Relaxed structures: InAs0.9375Sb0.0625/In0.4375Al0.5625As0.875Sb0.125 on GaSb(001)

Each layer is strained to the substrate's lattice, and an alloy is one quasirandom cell.

A superlattice of the two layers (Al13As43In35Sb5), relaxed in r2SCAN:
96
Lattice="8.6394 0 0 0 8.6394 0 0 0 35.4054" pbc="T T T"
In 8.62 0.06 0.797
In 4.294 4.338 0.81
In 4.328 8.62 0.755
In 0.018 4.26 0.903
As 2.169 0.014 2.287
As 6.45 4.329 2.339
As 6.46 8.633 2.314
As 2.184 4.308 2.377
In 6.441 2.155 3.829
In 2.158 6.504 3.836
In 2.197 2.136 3.853
In 6.478 6.486 3.853
As 8.633 2.155 5.295
As 4.324 2.153 5.397
As 0.003 6.486 5.358
As 4.314 6.487 5.367
In -0.001 0.03 6.84
In 0.002 4.291 6.834
In 4.317 4.329 6.893
In 4.32 8.631 6.902
As 2.135 0.022 8.381
As 6.505 0.021 8.378
As 2.135 4.3 8.385
As 6.505 4.301 8.38
In 2.153 2.157 9.939
In 6.489 2.155 9.933
In 2.066 6.484 9.858
In 6.576 6.486 9.851
As 4.323 2.151 11.449
As 8.638 2.145 11.465
Sb 4.325 6.49 11.461
As 8.637 6.499 11.473
In 0.003 0.008 13.026
In 4.335 4.225 13.049
In 8.63 4.316 12.957
In 4.32 0.096 13.084
As 2.137 4.304 14.482
As 6.509 4.293 14.529
As 2.153 0.022 14.582
As 6.489 0.032 14.58
In 2.185 6.436 16.023
In 6.463 6.462 16.032
In 2.14 2.211 16.061
In 6.504 2.184 16.111
As 0.009 6.458 17.511
As 0.027 2.18 17.617
As 4.298 2.29 17.58
As 4.321 6.365 17.581
In 4.256 0.014 18.944
Al 4.319 4.321 19.007
In 0.084 8.6 19.03
In 8.634 4.359 19.107
As 6.328 4.308 20.499
As 2.305 4.414 20.456
Sb 6.455 0.021 20.621
As 2.206 8.556 20.576
Al 6.323 6.347 21.913
Al 2.321 6.45 21.881
In 2.213 2.203 21.952
Al 6.432 2.305 21.989
Sb 8.638 6.362 23.221
As 8.538 2.29 23.306
As 4.429 2.175 23.443
As 4.33 6.462 23.383
In 8.566 0.067 24.744
Al 4.356 4.319 24.722
Al 4.374 8.637 24.722
Al 8.596 4.243 24.782
As 2.171 4.294 25.918
As 2.271 0.015 26.027
As 6.462 4.31 26.129
As 6.349 0.003 26.244
In 2.211 2.204 27.492
Al 6.436 2.193 27.516
In 2.202 6.428 27.451
Al 6.447 6.441 27.488
As 8.553 2.17 28.834
As 8.547 6.459 28.795
As 4.425 6.343 28.924
As 4.417 2.291 28.951
In 0.02 8.613 30.302
In 4.309 8.636 30.277
Al 4.364 4.317 30.38
In 8.586 4.336 30.369
As 2.266 4.398 31.719
As 2.18 8.553 31.804
As 6.364 4.299 31.883
Sb 6.468 0.015 31.997
Al 2.278 6.451 33.127
In 2.174 2.182 33.217
Al 6.353 6.342 33.284
Al 6.458 2.293 33.365
Sb 0.034 6.428 34.584
As 4.276 6.451 34.613
As 4.384 2.187 34.701
As 8.567 2.209 34.672
